Relaxed structures from a DFT study of the aqueous cleavage of the Si-O bond of Si(OH)2F-OSi(OH)3 (a cluster model of SiO2) by water (helped by acetic acid); 3 further explicit waters

They can include metastable forms and fragments. Learned potentials proposed many of the starting structures.

The reactants' complex (2 C, 1 F, 17 H, 12 O and 2 Si atoms, singlet), relaxed in B3LYP-D4 in a continuum of water:
34
pbc="F F F"
O -2.114 0.801 1.926
Si -2.138 1.627 0.523
O -2.423 0.676 -0.766
O -3.358 2.692 0.743
O -0.731 2.423 0.287
Si 0.857 2.572 0.048
O 1.406 1.452 -0.993
O 1.74 2.598 1.396
F 1.062 4.035 -0.592
O 2.153 0.244 2.569
C -1.466 -2.619 0.498
C -0.189 -1.884 0.764
O -0.089 -0.988 1.609
O 0.822 -2.251 0.007
O 0.165 -2.311 -2.771
O 2.857 -0.692 0.029
O -0.415 0.307 -2.534
H -1.452 0.073 1.969
H -1.71 0.528 -1.439
H -3.617 3.257 0
H 0.758 1.028 -1.628
H 1.909 1.75 1.894
H 1.337 -0.261 2.338
H 2.263 0.174 3.529
H -1.27 -3.695 0.393
H -1.874 -2.26 -0.46
H -2.194 -2.43 1.295
H 1.647 -1.634 0.093
H 0.939 -2.493 -3.326
H 0.469 -2.463 -1.853
H 2.961 -0.412 0.961
H 2.455 0.096 -0.406
H -0.558 0.711 -3.403
H -0.204 -0.653 -2.7

The products' complex (2 C, 1 F, 17 H, 12 O and 2 Si atoms, singlet), relaxed in B3LYP-D4 in a continuum of water:
34
pbc="F F F"
O -1.253 -0.55 1.372
Si 0.07 -1.061 2.181
O -0.246 -2.536 2.816
O 1.328 -1.148 1.12
O 0.449 -0.133 3.461
Si 0.614 2.114 -0.807
O 1.531 1.319 -1.879
O -0.799 1.366 -0.517
F 0.316 3.557 -1.452
O 3.274 0.721 1.395
C -3.653 -1.632 -3.042
C -2.37 -1.058 -2.522
O -1.475 -1.968 -2.196
O -2.171 0.153 -2.407
O 0.041 2.486 3.055
O 1.351 2.422 0.607
O 0.983 -1.284 -1.541
H -1.12 0.168 0.708
H -0.429 -3.271 2.212
H 2.098 -0.542 1.254
H 1.426 0.33 -1.876
H -1.272 0.915 -1.274
H 4.055 0.653 0.824
H 3.617 0.866 2.292
H -4.097 -2.278 -2.269
H -4.353 -0.832 -3.31
H -3.443 -2.265 -3.918
H 0.313 0.85 3.376
H 0.511 3.08 3.66
H -0.582 -1.591 -1.912
H 0.488 2.595 2.186
H 2.106 1.841 0.893
H 1.125 -1.334 -0.557
H 1.566 -1.953 -1.932

An intermediate (2 C, 1 F, 17 H, 12 O and 2 Si atoms, singlet), relaxed in B3LYP-D4 in a continuum of water:
34
pbc="F F F"
O 2.028 0.552 1.474
Si 0.538 0.499 2.141
O 0.312 -0.876 3.011
O 0.439 1.772 3.147
O -0.593 0.593 0.977
Si -2.004 0.141 0.283
O -2.21 0.654 -1.3
O -3.011 -0.917 1.057
F -2.891 1.458 0.897
O -2.024 2.883 3.101
C 2.059 0.804 -3.618
C 0.837 0.377 -2.87
O 0.78 -0.667 -2.211
O -0.173 1.216 -2.942
O 0.409 -2.822 1.051
O -1.144 -1.375 -0.543
O 2.473 -1.568 -0.213
H 2.279 -0.191 0.873
H 0.326 -1.706 2.481
H -0.44 2.234 3.187
H -2.746 1.458 -1.38
H -2.891 -1.858 0.866
H -2.021 3.831 2.899
H -2.399 2.454 2.303
H 2.58 1.562 -3.009
H 2.729 -0.05 -3.776
H 1.786 1.272 -4.574
H 2.049 -1.296 -1.057
H -0.942 0.939 -2.356
H 0.352 -3.788 1.096
H -0.651 -1.994 0.073
H -0.467 -1.115 -1.232
H 1.264 -2.603 0.606
H 3.364 -1.873 -0.443

An intermediate (2 C, 1 F, 17 H, 12 O and 2 Si atoms, singlet), relaxed in B3LYP-D4 in a continuum of water:
34
pbc="F F F"
O -0.634 0.835 -3.379
Si 0.336 0.419 -2.141
O 1.126 1.753 -1.694
O 1.301 -0.831 -2.521
O -0.631 -0.071 -0.839
Si -2.075 -1.287 -0.713
O -2.042 -1.315 -2.372
O -1.048 -2.266 0.162
F -3.385 -2.348 -0.594
O 1.633 -2.327 -0.311
C -0.237 2.402 3.294
C -0.73 1.59 2.142
O 0.022 0.925 1.416
O -2.026 1.635 1.945
O 3.461 1.51 -0.486
O -2.874 -0.06 0.105
O 2.566 -0.278 1.342
H -1.366 0.198 -3.491
H 2.031 1.673 -1.267
H 1.529 -1.456 -1.783
H -2.688 -1.902 -2.792
H -1.45 -3.087 0.486
H 0.674 -2.418 -0.082
H 1.997 -3.225 -0.323
H -0.755 2.085 4.213
H 0.847 2.292 3.408
H -0.494 3.459 3.121
H 2.292 -1.055 0.803
H 3.23 0.824 0.197
H 4.134 1.097 -1.048
H -2.322 1.02 1.2
H -3.766 -0.304 0.398
H -0.381 0.328 0.071
H 1.725 0.184 1.534

An intermediate (2 C, 1 F, 17 H, 12 O and 2 Si atoms, singlet), relaxed in B3LYP-D4 in a continuum of water:
34
pbc="F F F"
O 0.836 1.362 1.759
Si -0.514 1.624 0.858
O -1.736 0.966 1.759
O -0.7 3.239 0.648
O -0.521 0.85 -0.534
Si -1.241 0.924 -2.1
O -1.813 2.481 -1.811
O 0.277 0.695 -2.807
F -1.961 0.943 -3.681
O 0.939 -1.1 3.085
C 3.304 -1.229 0.315
C 2.254 -1.016 -0.734
O 2.369 0.122 -1.389
O 1.342 -1.812 -0.958
O -2.348 -1.367 0.647
O -2.189 -0.432 -1.718
O -0.239 -2.609 1.148
H 1.688 1.704 1.448
H -1.874 1.232 2.68
H -1.154 3.417 -0.203
H -2.302 2.875 -2.547
H 0.28 0.621 -3.772
H 0.398 -1.005 3.884
H 0.365 -2.446 0.386
H 4.293 -0.929 -0.061
H 3.064 -0.581 1.174
H 3.314 -2.275 0.645
H 1.561 0.292 -1.983
H 0.949 -0.205 2.677
H -2.253 -0.533 1.19
H -2.308 -1.046 -0.332
H -2.793 -0.731 -2.413
H 0.175 -2.103 1.897
H -1.463 -1.926 0.842
